Relaxed surfaces of SiZrSe (I4/mmm)

Miller indices refer to the conventional cell with roughly a = 3.6 Å, c = 51.6 Å. A slab's termination, or an adsorbate's site, needn't be the most stable one. Unless it was free, the lattice is the bulk crystal's, which may come from another functional.

A (001) slab (6 Se, 6 Si and 6 Zr atoms), relaxed in r2SCAN+rVV10:
18
Lattice="3.6167 0 0 0 3.6167 0 0 0 38.3061" pbc="T T F"
Se 0 0 7.409
Zr 1.808 1.808 8.533
Si 1.808 0 10.673
Si 0 1.808 10.673
Zr 0 0 12.828
Se 1.808 1.808 13.852
Se 0 0 15.953
Zr 1.808 1.808 16.977
Si 1.808 0 19.153
Si 0 1.808 19.153
Zr 1.808 1.808 21.329
Se 0 0 22.353
Se 1.808 1.808 24.454
Zr 0 0 25.478
Si 1.808 0 27.633
Si 0 1.808 27.633
Zr 1.808 1.808 29.773
Se 0 0 30.897

A (114) slab (30 Se, 30 Si and 30 Zr atoms), relaxed in r2SCAN+rVV10:
90
Lattice="5.1148 0 0 2.5574 25.9314 0 0 0 27.5357" pbc="T T F"
Se 2.529 20.595 7.519
Si 5.081 0.114 7.759
Zr 5.086 19.758 7.86
Se 5.087 22.764 7.993
Se 5.086 11.857 8.286
Si 3.791 17.409 8.449
Si 6.381 17.409 8.449
Zr 2.529 23.487 8.488
Zr 2.529 11.037 8.613
Se 2.529 14.062 8.819
Se 2.529 3.101 9.136
Si 1.237 8.65 9.186
Si 3.821 8.65 9.186
Zr 5.086 15.002 9.221
Zr 5.087 2.266 9.353
Se 5.086 5.289 9.543
Si 3.787 25.655 9.856
Si 6.384 25.655 9.858
Zr 2.529 6.234 9.957
Zr 2.529 19.268 10.144
Se 5.086 20.304 10.383
Se 2.529 22.194 10.736
Zr 5.086 23.279 10.828
Zr 5.086 10.514 10.874
Si 3.819 16.879 10.878
Si 6.354 16.879 10.878
Se 2.529 11.533 11.137
Se 5.086 13.504 11.432
Zr 2.529 1.601 11.581
Si 1.258 8.108 11.609
Si 3.8 8.108 11.609
Zr 2.529 14.485 11.652
Se 5.086 2.662 11.907
Se 2.529 4.702 12.176
Zr 5.086 5.703 12.373
Si 3.793 25.16 12.509
Si 6.379 25.16 12.507
Zr 5.086 18.715 12.645
Se 2.529 19.696 12.831
Se 5.086 21.79 13.226
Zr 2.529 9.937 13.381
Si 3.798 16.347 13.404
Si 6.374 16.347 13.404
Zr 2.529 22.805 13.388
Se 5.086 10.942 13.556
Se 2.529 12.972 13.98
Zr 5.086 1.109 14.148
Si 1.241 7.567 14.131
Si 3.817 7.567 14.131
Zr 5.086 13.977 14.155
Se 2.529 2.124 14.309
Se 5.086 4.218 14.705
Zr 2.529 5.199 14.89
Si 3.793 24.685 15.027
Si 6.379 24.685 15.028
Zr 2.529 18.211 15.163
Se 5.086 19.211 15.36
Se 2.529 21.251 15.629
Zr 5.086 9.428 15.884
Si 3.816 15.806 15.926
Si 6.357 15.806 15.926
Zr 5.086 22.313 15.955
Se 2.529 10.41 16.103
Se 5.086 12.38 16.399
Zr 2.529 0.634 16.708
Si 1.261 7.034 16.658
Si 3.796 7.034 16.658
Zr 2.529 13.399 16.661
Se 5.086 1.719 16.8
Se 2.529 3.61 17.152
Zr 5.086 4.646 17.392
Zr 5.086 17.68 17.579
Si 3.787 24.19 17.68
Si 6.384 24.191 17.677
Se 2.529 18.625 17.992
Zr 2.529 21.648 18.182
Zr 2.529 8.912 18.315
Si 3.794 15.264 18.35
Si 6.378 15.264 18.35
Se 5.087 20.813 18.4
Se 5.086 9.852 18.717
Zr 5.086 12.877 18.923
Zr 5.087 0.426 19.048
Si 1.234 6.504 19.086
Si 3.824 6.504 19.087
Se 2.529 12.057 19.249
Se 2.529 1.149 19.542
Zr 2.529 4.156 19.675
Si 2.523 23.8 19.777
Se 5.086 3.319 20.017

A (116) slab (30 Se, 30 Si and 30 Zr atoms), relaxed in r2SCAN+rVV10:
90
Lattice="5.1148 0 0 0 26.5544 0 0 0 26.0052" pbc="T T F"
Se 0 10.278 7.537
Se 2.557 19.159 7.51
Se 2.557 1.523 7.57
Zr 0 0.63 7.829
Zr 2.557 9.442 7.802
Zr 0 18.313 7.762
Si 1.291 15.891 8.146
Si 3.824 15.891 8.146
Si 1.267 7.013 8.169
Si 3.848 7.013 8.169
Se 2.557 12.492 8.247
Se 0 21.368 8.221
Si 1.319 24.788 8.182
Si 3.796 24.788 8.182
Se 0 3.62 8.255
Zr 2.557 4.538 8.73
Zr 0 13.421 8.719
Zr 2.557 22.309 8.727
Zr 0 8.733 10.007
Zr 2.557 17.607 9.978
Zr 2.557 26.516 10.038
Se 0 18.613 10.314
Se 0 0.918 10.379
Se 2.557 9.739 10.354
Si 1.286 6.274 10.541
Si 3.828 6.274 10.541
Si 1.27 15.148 10.521
Si 3.844 15.148 10.521
Si 1.272 24.011 10.539
Si 3.842 24.011 10.539
Se 2.557 2.856 10.82
Se 0 11.716 10.792
Se 2.557 20.561 10.772
Zr 0 3.815 11.114
Zr 2.557 12.681 11.093
Zr 0 21.514 11.055
Zr 0 16.823 12.432
Zr 2.557 7.948 12.459
Zr 0 25.679 12.481
Se 0 8.941 12.714
Se 2.557 17.812 12.688
Se 2.557 0.116 12.759
Si 1.271 5.516 13.015
Si 3.843 5.516 13.015
Si 1.286 14.389 12.99
Si 3.829 14.389 12.99
Si 1.279 23.229 13.003
Si 3.836 23.229 13.003
Se 0 19.789 13.246
Se 0 2.092 13.317
Se 2.557 10.963 13.292
Zr 0 11.956 13.546
Zr 2.557 20.78 13.524
Zr 2.557 3.081 13.573
Zr 0 7.223 14.912
Zr 2.557 16.09 14.892
Zr 2.557 24.945 14.95
Se 2.557 8.189 15.213
Se 0 17.049 15.185
Se 0 25.898 15.233
Si 1.287 4.756 15.485
Si 3.828 4.756 15.485
Si 1.271 13.631 15.464
Si 3.844 13.631 15.464
Si 1.285 22.448 15.466
Si 3.83 22.448 15.466
Se 2.557 18.987 15.626
Se 2.557 1.292 15.691
Se 0 10.166 15.651
Zr 0 2.297 16.028
Zr 2.557 11.172 15.998
Zr 0 19.943 15.967
Zr 2.557 6.484 17.286
Zr 0 15.366 17.276
Zr 0 24.15 17.278
Se 0 7.413 17.758
Si 1.29 12.892 17.836
Si 3.824 12.892 17.836
Se 2.557 16.285 17.75
Si 1.239 21.671 17.823
Si 3.876 21.671 17.823
Se 2.557 25.091 17.784
Si 1.266 4.013 17.859
Si 3.848 4.013 17.859
Zr 2.557 1.592 18.243
Zr 0 10.462 18.204
Zr 2.557 19.275 18.176
Se 0 18.381 18.435
Se 0 0.746 18.495
Se 2.557 9.627 18.468

A (118) slab (30 Se, 30 Si and 30 Zr atoms), relaxed in r2SCAN+rVV10:
90
Lattice="5.1148 0 0 2.5574 27.4029 0 0 0 26.8468" pbc="T T F"
Se 2.557 18.761 7.619
Se 2.557 12.098 7.788
Zr 5.115 17.88 7.777
Si 3.819 15.449 7.954
Si 6.41 15.449 7.954
Zr 5.115 12.985 8.312
Se 5.115 0.056 8.429
Se 5.115 20.763 8.486
Zr 5.115 26.543 8.603
Si 3.796 24.127 8.743
Si 6.433 24.127 8.743
Zr 2.557 21.607 9.065
Se 2.557 8.572 9.195
Se 2.557 2.04 9.321
Zr 5.115 7.755 9.372
Si 1.296 5.368 9.572
Si 3.819 5.368 9.572
Zr 5.115 2.885 9.888
Zr 2.557 16.952 9.936
Se 5.115 10.92 10.094
Si 3.843 14.453 10.245
Si 6.386 14.453 10.245
Se 5.115 17.896 10.352
Zr 2.557 11.914 10.527
Zr 2.557 25.676 10.748
Se 2.557 19.728 10.982
Si 3.842 23.152 11.025
Si 6.388 23.152 11.025
Se 5.115 26.589 11.169
Zr 5.115 20.638 11.344
Zr 2.557 6.947 11.568
Se 5.115 1.044 11.807
Si 1.268 4.459 11.876
Si 3.847 4.459 11.876
Se 5.115 7.927 11.938
Zr 2.557 1.968 12.193
Zr 5.115 15.909 12.294
Se 2.557 9.942 12.504
Si 1.285 13.419 12.599
Si 3.83 13.419 12.599
Se 2.557 16.857 12.645
Zr 5.115 10.928 12.908
Zr 5.115 24.627 13.108
Se 5.115 18.73 13.376
Si 3.836 22.152 13.423
Si 6.393 22.152 13.423
Se 2.557 25.575 13.471
Zr 2.557 19.678 13.739
Zr 5.115 5.973 13.939
Se 2.557 0.044 14.202
Si 1.285 3.483 14.248
Si 3.83 3.483 14.248
Se 2.557 6.959 14.343
Zr 5.115 0.992 14.553
Zr 2.557 14.934 14.654
Se 5.115 8.974 14.909
Si 1.268 12.442 14.971
Si 3.847 12.442 14.971
Se 5.115 15.858 15.04
Zr 2.557 9.954 15.279
Zr 2.557 23.666 15.503
Se 2.557 17.715 15.677
Si 3.831 21.152 15.821
Si 6.399 21.152 15.821
Se 5.115 24.576 15.865
Zr 5.115 18.628 16.099
Zr 2.557 4.988 16.32
Se 2.557 26.409 16.495
Si 1.272 2.449 16.602
Si 3.843 2.449 16.602
Se 5.115 5.982 16.753
Zr 5.115 27.353 16.911
Zr 5.115 14.017 16.959
Si 1.296 11.533 17.274
Si 3.819 11.533 17.274
Zr 5.115 9.146 17.475
Se 2.557 14.861 17.526
Se 2.557 8.33 17.652
Zr 5.115 22.698 17.781
Si 3.876 20.177 18.104
Si 6.354 20.177 18.104
Zr 2.557 17.761 18.244
Se 5.115 16.846 18.418
Se 2.557 23.542 18.361
Zr 5.115 3.916 18.534
Si 1.296 1.453 18.893
Si 3.819 1.453 18.893
Se 2.557 4.804 19.059
Zr 2.557 26.424 19.07
Se 5.115 25.544 19.228

A (105) slab (24 Se, 24 Si and 24 Zr atoms), relaxed in r2SCAN+rVV10 with the first 29 atoms held:
72
Lattice="3.6167 0 0 -1.8083 26.982 0 0 0 28.7795" pbc="T T F"
Zr 1.808 17.66 11.957
Si 1.808 1.932 12.121
Se 0 23.333 12.055
Zr 0 13.136 12.267
Zr 1.808 8.481 12.531
Si 0 19.71 12.686
Zr 0 3.958 12.841
Zr 0 26.284 13.105
Si 0 10.506 13.251
Se 0 16.087 13.317
Zr 1.808 21.761 13.415
Si 0 1.326 13.825
Se 0 6.913 13.892
Se 1.808 13.498 14.315
Si 1.808 19.104 14.39
Se 1.808 24.711 14.464
Se 1.808 4.314 14.887
Si 1.808 9.9 14.955
Zr 1.808 16.448 15.364
Si 1.808 0.72 15.529
Se 0 22.121 15.463
Zr 0 11.924 15.675
Zr 1.808 7.269 15.938
Si 0 18.498 16.094
Zr 0 2.746 16.249
Zr 0 25.073 16.512
Si 0 9.294 16.659
Se 0 14.875 16.724
Zr 1.808 20.549 16.823
Se 1.808 16.013 7.407
Si 1.808 21.306 7.648
Se 1.808 6.838 7.976
Si 1.808 12.189 8.154
Se 0 24.748 8.548
Si 1.808 3.016 8.72
Zr 1.808 18.776 8.672
Zr 0 14.491 8.779
Zr 1.808 9.646 9.192
Si 0 20.893 9.231
Zr 0 5.314 9.347
Zr 1.808 0.457 9.76
Si 0 11.745 9.756
Se 0 17.241 9.942
Zr 1.808 23.145 9.863
Si 0 2.567 10.321
Se 0 8.111 10.493
Se 1.808 14.692 10.867
Si 1.808 20.331 10.983
Se 1.808 25.928 11.086
Se 1.808 5.521 11.432
Si 1.808 11.102 11.562
Si 0 0.123 17.219
Se 0 5.705 17.348
Se 1.808 12.293 17.722
Si 1.808 17.853 17.852
Se 1.808 23.511 17.916
Se 1.808 3.111 18.29
Si 1.808 8.655 18.453
Zr 1.808 15.117 18.842
Se 0 20.96 18.827
Zr 0 10.744 19.017
Si 0 26.458 19.025
Zr 1.808 5.907 19.434
Zr 0 1.57 19.59
Si 0 17.338 19.583
Zr 1.808 19.423 20.036
Zr 0 23.72 19.994
Si 0 8.213 20.059
Se 0 13.622 20.225
Si 1.808 26.007 20.629
Se 0 4.393 20.808
Se 1.808 22.161 21.349

A (118) slab (30 Se, 30 Si and 30 Zr atoms), relaxed in r2SCAN+rVV10:
90
Lattice="5.1148 0 0 2.5574 27.4029 0 0 0 26.8807" pbc="T T F"
Se 5.086 20.748 7.397
Si 2.518 24.001 7.783
Se 2.529 8.982 8.044
Zr 2.528 21.417 8.012
Se 2.529 2.355 8.126
Zr 5.087 8.111 8.207
Si 1.267 5.68 8.341
Si 3.792 5.68 8.341
Zr 5.087 3.226 8.656
Se 5.086 17.449 8.894
Se 5.087 10.952 8.977
Zr 2.529 16.599 9.025
Si 3.83 14.231 9.235
Si 6.343 14.231 9.235
Zr 2.529 11.755 9.544
Se 5.086 26.547 9.707
Se 2.529 19.534 9.839
Si 3.779 23.169 9.788
Si 6.387 23.168 9.789
Zr 2.529 25.727 9.755
Zr 5.086 20.637 10.193
Zr 2.529 7.158 10.346
Se 5.086 1.187 10.448
Si 1.243 4.658 10.619
Si 3.816 4.658 10.619
Se 5.087 8.093 10.784
Zr 2.529 2.113 10.872
Zr 5.087 15.793 11.228
Se 2.529 9.919 11.454
Si 1.263 13.315 11.537
Si 3.795 13.315 11.537
Se 2.529 16.733 11.605
Zr 5.087 10.834 11.849
Zr 5.086 24.664 11.848
Se 5.087 18.699 12.206
Si 3.792 22.152 12.26
Si 6.38 22.151 12.26
Se 2.529 25.616 12.331
Zr 2.53 19.663 12.609
Zr 5.087 6.094 12.683
Se 2.529 0.16 12.898
Si 1.258 3.61 12.967
Si 3.801 3.61 12.967
Se 2.529 7.033 13.046
Zr 5.086 1.132 13.275
Zr 2.529 14.815 13.605
Se 5.087 8.914 13.835
Si 1.243 12.337 13.913
Si 3.815 12.337 13.913
Se 5.086 15.786 13.982
Zr 2.529 9.853 14.197
Zr 2.53 23.687 14.271
Se 2.529 17.734 14.549
Si 3.792 21.198 14.621
Si 6.38 21.198 14.62
Se 5.087 24.65 14.675
Zr 2.529 5.113 15.032
Zr 5.086 18.686 15.033
Si 1.238 2.631 15.344
Si 3.821 2.631 15.344
Se 2.529 26.616 15.275
Se 5.087 6.028 15.427
Zr 2.529 0.154 15.652
Zr 5.086 13.834 16.009
Se 2.529 7.854 16.097
Si 1.258 11.288 16.261
Si 3.8 11.288 16.261
Se 2.529 14.76 16.433
Zr 5.087 8.788 16.535
Zr 5.086 22.713 16.688
Se 2.529 23.815 17.042
Zr 2.529 17.623 17.125
Si 3.779 20.18 17.093
Si 6.387 20.181 17.091
Se 5.086 16.803 17.173
Zr 5.087 4.192 17.337
Si 1.273 1.716 17.645
Si 3.786 1.716 17.646
Se 2.529 4.995 17.903
Zr 2.529 26.751 17.856
Se 5.086 25.901 17.987
Zr 2.529 12.721 18.225
Si 1.234 10.267 18.54
Si 3.825 10.267 18.54
Zr 2.529 7.835 18.674
Se 5.087 6.965 18.836
Se 5.087 13.592 18.754
Zr 2.528 21.932 18.869
Si 2.518 19.349 19.098
Se 5.086 22.602 19.484

A (114) slab (30 Se, 30 Si and 30 Zr atoms), relaxed in r2SCAN+rVV10 with the first 30 atoms held:
90
Lattice="5.1148 0 0 2.5574 25.9314 0 0 0 27.1205" pbc="T T F"
Se 2.557 12.994 11.676
Zr 5.115 1.125 11.897
Si 1.279 7.559 11.887
Si 3.836 7.559 11.887
Zr 5.115 13.995 11.878
Se 2.557 2.13 12.099
Se 5.115 4.194 12.514
Zr 2.557 5.201 12.717
Zr 2.557 18.208 12.725
Si 3.836 24.67 12.721
Si 6.393 24.67 12.721
Se 5.115 19.215 12.928
Se 2.557 21.279 13.343
Zr 5.115 22.285 13.545
Zr 5.115 9.414 13.565
Si 3.836 15.85 13.555
Si 6.393 15.85 13.555
Se 2.557 10.415 13.766
Se 5.115 12.49 14.183
Zr 2.557 0.62 14.404
Si 1.279 7.055 14.394
Si 3.836 7.055 14.394
Zr 2.557 13.49 14.385
Se 5.115 1.626 14.606
Se 2.557 3.69 15.021
Zr 5.115 4.697 15.224
Zr 5.115 17.704 15.232
Si 3.836 24.166 15.228
Si 6.393 24.166 15.228
Se 2.557 18.711 15.435
Se 5.115 5.697 7.316
Se 5.115 20.091 7.656
Zr 2.557 6.34 7.928
Si 3.877 25.565 7.867
Si 6.353 25.565 7.867
Zr 2.557 19.25 7.978
Se 2.557 22.241 8.182
Se 2.557 11.372 8.514
Si 3.849 16.871 8.59
Si 6.381 16.871 8.59
Zr 5.115 23.156 8.574
Zr 5.115 10.543 8.828
Se 5.115 13.528 9.027
Si 1.27 8.157 9.413
Si 3.844 8.157 9.413
Zr 2.557 14.461 9.415
Zr 2.557 1.564 9.452
Se 5.115 2.569 9.472
Se 2.557 4.656 9.891
Zr 5.115 5.7 10.2
Si 3.846 25.107 10.227
Si 6.384 25.107 10.227
Zr 5.115 18.757 10.252
Se 2.557 19.789 10.494
Se 5.115 21.72 10.835
Si 3.829 16.364 11.022
Si 6.4 16.364 11.022
Zr 2.557 22.706 11
Zr 2.557 9.975 11.107
Se 5.115 11.001 11.343
Se 5.115 20.691 15.77
Zr 2.557 21.723 16.012
Zr 2.557 8.97 16.103
Si 3.829 15.343 16.09
Si 6.4 15.343 16.09
Se 5.115 9.96 16.291
Se 2.557 11.916 16.61
Zr 5.115 0.114 16.934
Si 1.273 6.595 16.887
Si 3.842 6.595 16.887
Zr 5.115 12.949 16.858
Se 2.557 1.132 17.254
Se 5.115 3.166 17.66
Zr 2.557 4.219 17.678
Zr 2.557 17.251 17.703
Si 3.809 23.546 17.68
Si 6.42 23.546 17.68
Se 5.115 18.202 18.098
Zr 5.115 21.204 18.282
Zr 5.115 8.513 18.543
Si 3.847 14.843 18.522
Si 6.382 14.843 18.522
Se 2.557 20.334 18.582
Se 2.557 9.468 18.936
Zr 2.557 12.451 19.127
Zr 5.115 25.3 19.175
Si 1.277 6.123 19.252
Si 3.838 6.123 19.252
Se 5.115 11.623 19.452
Se 5.115 0.071 19.807

A (103) slab (36 Se, 36 Si and 36 Zr atoms), relaxed in r2SCAN+rVV10:
108
Lattice="3.6167 0 0 0 51.9887 0 0 0 25.6111" pbc="T T F"
Si 0 0.116 7.537
Si 0 34.966 7.767
Si 1.808 8.875 7.867
Se 1.808 21.387 7.9
Se 0 47.045 7.868
Se 1.808 3.657 8.033
Se 0 29.749 8.064
Se 1.808 39.905 8.314
Se 0 13.85 8.423
Zr 1.808 37.057 8.37
Zr 0 10.963 8.57
Zr 0 49.717 8.88
Si 1.808 17.72 9.05
Zr 1.808 24 8.972
Zr 0 32.454 9.042
Zr 1.808 6.285 9.076
Si 0 43.426 9.098
Si 0 26.133 9.215
Si 1.808 51.902 9.161
Si 1.808 34.577 9.414
Zr 1.808 45.675 9.441
Zr 0 2.183 9.529
Si 0 8.416 9.479
Zr 0 19.968 9.451
Zr 1.808 28.406 9.646
Zr 1.808 15.099 10.135
Se 0 37.645 10.196
Zr 0 40.804 10.2
Se 1.808 11.457 10.427
Se 0 22.701 10.412
Se 1.808 48.416 10.366
Se 0 4.974 10.56
Si 0 17.335 10.632
Se 1.808 31.178 10.551
Si 1.808 43.039 10.685
Si 1.808 25.812 10.966
Si 0 51.504 11.01
Si 0 34.169 11.284
Si 1.808 7.931 11.355
Se 1.808 20.396 11.517
Se 0 46.115 11.51
Se 1.808 2.605 11.646
Se 0 28.866 11.7
Zr 1.808 36.261 11.735
Se 0 13.86 11.845
Zr 0 9.989 11.862
Se 1.808 39.574 11.958
Zr 1.808 23.26 12.413
Zr 0 48.988 12.367
Si 1.808 16.938 12.496
Zr 1.808 5.473 12.573
Zr 0 31.729 12.567
Si 0 42.652 12.556
Si 0 25.377 12.832
Si 1.808 51.097 12.779
Zr 0 19.012 13.038
Zr 1.808 44.745 13.044
Si 0 7.547 13.115
Si 1.808 33.822 13.056
Zr 0 1.225 13.198
Zr 1.808 27.485 13.244
Zr 1.808 14.495 13.749
Se 0 36.899 13.653
Se 1.808 10.625 13.766
Zr 0 40.212 13.876
Se 1.808 47.607 13.912
Se 0 21.88 13.965
Se 0 4.088 14.094
Se 1.808 30.359 14.101
Si 0 16.554 14.256
Si 1.808 42.305 14.327
Si 1.808 24.97 14.601
Si 0 50.662 14.646
Si 0 33.434 14.926
Si 1.808 7.15 14.979
Se 1.808 19.511 15.051
Se 0 45.296 15.06
Se 1.808 1.783 15.199
Se 0 13.028 15.185
Se 0 28.058 15.245
Zr 1.808 35.669 15.411
Se 1.808 38.829 15.415
Zr 0 9.386 15.476
Zr 0 48.068 15.965
Si 1.808 16.069 16.132
Zr 1.808 22.302 16.082
Zr 1.808 4.517 16.16
Zr 0 30.799 16.17
Si 0 41.897 16.198
Si 0 24.571 16.45
Si 1.808 50.34 16.396
Zr 0 18.2 16.535
Si 1.808 33.048 16.514
Zr 0 0.484 16.639
Si 0 6.765 16.561
Zr 1.808 44.02 16.569
Zr 1.808 26.757 16.732
Zr 1.808 13.522 17.041
Se 1.808 10.634 17.189
Zr 0 39.417 17.241
Se 0 36.569 17.297
Se 1.808 46.724 17.547
Se 0 20.828 17.578
Se 0 3.098 17.711
Si 0 15.61 17.744
Se 1.808 29.428 17.743
Si 1.808 41.508 17.844
Si 1.808 24.369 18.074

A (112) slab (30 Se, 30 Si and 30 Zr atoms), relaxed in r2SCAN+rVV10:
90
Lattice="5.1148 0 0 0 25.5503 0 0 0 27.287" pbc="T T F"
Se 2.557 3.131 7.459
Se 0 5.387 7.697
Si 1.281 16.94 7.795
Si 3.834 16.94 7.795
Zr 0 2.26 7.856
Zr 2.557 6.137 8.214
Se 2.557 11.403 8.225
Se 0 13.611 8.477
Zr 0 10.624 8.626
Si 1.321 25.541 8.625
Si 3.794 25.541 8.625
Zr 2.557 14.636 8.765
Se 2.557 20.098 9.037
Zr 0 19.047 9.151
Se 0 22.2 9.264
Si 1.278 8.273 9.417
Si 3.837 8.273 9.417
Zr 2.557 23.166 9.608
Zr 2.557 2.012 10.158
Si 1.279 16.721 10.192
Si 3.836 16.721 10.192
Se 0 3.032 10.297
Se 2.557 4.965 10.482
Zr 0 6.007 10.564
Zr 2.557 10.309 10.943
Se 0 11.353 11.083
Se 2.557 13.388 11.149
Si 1.271 25.207 11.084
Si 3.843 25.207 11.084
Zr 0 14.418 11.229
Zr 2.557 18.806 11.601
Se 0 19.808 11.725
Si 1.282 8.034 11.996
Si 3.833 8.034 11.996
Se 2.557 21.857 11.952
Zr 0 22.85 12.019
Zr 0 1.667 12.696
Si 1.28 16.485 12.727
Si 3.835 16.485 12.727
Se 2.557 2.69 12.817
Se 0 4.756 13.023
Zr 2.557 5.76 13.115
Zr 0 10.053 13.501
Se 2.557 11.065 13.57
Si 1.279 24.91 13.644
Si 3.836 24.91 13.644
Se 0 13.206 13.717
Zr 2.557 14.218 13.786
Zr 0 18.51 14.172
Se 2.557 19.514 14.264
Se 0 21.58 14.47
Si 1.278 7.786 14.56
Si 3.837 7.786 14.56
Zr 2.557 22.603 14.591
Zr 2.557 1.42 15.268
Se 0 2.413 15.335
Si 1.276 16.236 15.291
Si 3.839 16.236 15.291
Se 2.557 4.463 15.562
Zr 0 5.464 15.686
Zr 2.557 9.853 16.058
Se 0 10.882 16.138
Se 2.557 12.918 16.204
Si 1.286 24.614 16.203
Si 3.829 24.614 16.203
Zr 0 13.962 16.344
Zr 2.557 18.264 16.723
Se 0 19.306 16.805
Se 2.557 21.239 16.99
Si 1.279 7.55 17.095
Si 3.836 7.55 17.095
Zr 0 22.258 17.129
Zr 0 1.105 17.679
Si 1.28 15.997 17.87
Si 3.835 15.997 17.87
Se 2.557 2.07 18.023
Zr 2.557 5.223 18.136
Se 0 4.172 18.25
Zr 0 9.634 18.522
Zr 2.557 13.647 18.661
Si 1.236 24.279 18.662
Si 3.879 24.279 18.662
Se 2.557 10.66 18.81
Se 0 12.867 19.062
Zr 0 18.133 19.073
Zr 2.557 22.011 19.431
Si 1.276 7.331 19.492
Si 3.838 7.331 19.492
Se 2.557 18.883 19.59
Se 0 21.139 19.828

A (107) slab (24 Se, 24 Si and 24 Zr atoms), relaxed in r2SCAN+rVV10 with the first 33 atoms held:
72
Lattice="3.6167 0 0 -1.8083 28.3991 0 0 0 29.4437" pbc="T T F"
Zr 0 9.026 11.898
Si 1.808 25.514 12.028
Zr 1.808 13.554 12.133
Se 1.808 21.865 12.231
Si 0 6.297 12.56
Se 0 2.653 12.765
Se 0 19.175 12.912
Si 0 15.503 13.103
Se 0 11.83 13.295
Se 0 28.352 13.441
Si 0 24.708 13.647
Se 1.808 9.14 13.975
Zr 1.808 17.451 14.073
Si 1.808 5.491 14.178
Zr 0 21.979 14.308
Zr 1.808 26.632 14.605
Si 1.808 14.697 14.722
Zr 1.808 2.761 14.839
Zr 0 7.414 15.136
Si 1.808 23.902 15.265
Zr 1.808 11.942 15.371
Se 1.808 20.253 15.469
Si 0 4.685 15.797
Se 0 1.041 16.003
Se 0 17.563 16.149
Si 0 13.891 16.341
Se 0 10.218 16.532
Se 0 26.74 16.678
Si 0 23.096 16.884
Se 1.808 7.528 17.213
Zr 1.808 15.839 17.311
Si 1.808 3.879 17.416
Zr 0 20.367 17.545
Se 1.808 12.65 7.436
Si 1.808 8.792 7.738
Zr 1.808 6.225 8.512
Zr 0 10.95 8.626
Zr 1.808 15.108 9.075
Se 0 4.397 9.325
Si 0 8.144 9.264
Se 0 20.854 9.585
Si 0 17.107 9.787
Se 1.808 1.439 10.107
Se 0 13.441 10.102
Si 0 26.12 10.452
Se 1.808 10.815 10.717
Zr 1.808 19.201 10.785
Si 1.808 7.128 11
Zr 0 23.516 11.143
Zr 1.808 28.309 11.331
Si 1.808 16.367 11.446
Zr 1.808 4.327 11.517
Zr 1.808 25.071 17.924
Si 1.808 13.06 17.95
Zr 1.808 1.086 18.112
Zr 0 5.895 18.311
Si 1.808 22.269 18.442
Zr 1.808 10.132 18.73
Se 1.808 18.588 18.725
Si 0 3.268 18.987
Se 1.808 27.951 19.333
Se 0 15.965 19.351
Si 0 12.271 19.635
Se 0 8.39 19.862
Se 0 25.007 20.114
Si 0 21.261 20.174
Zr 1.808 14.297 20.439
Zr 0 18.448 20.826
Zr 1.808 23.183 20.927
Si 1.808 11.668 21.158
Si 1.808 20.62 21.702
Se 1.808 16.784 22.036
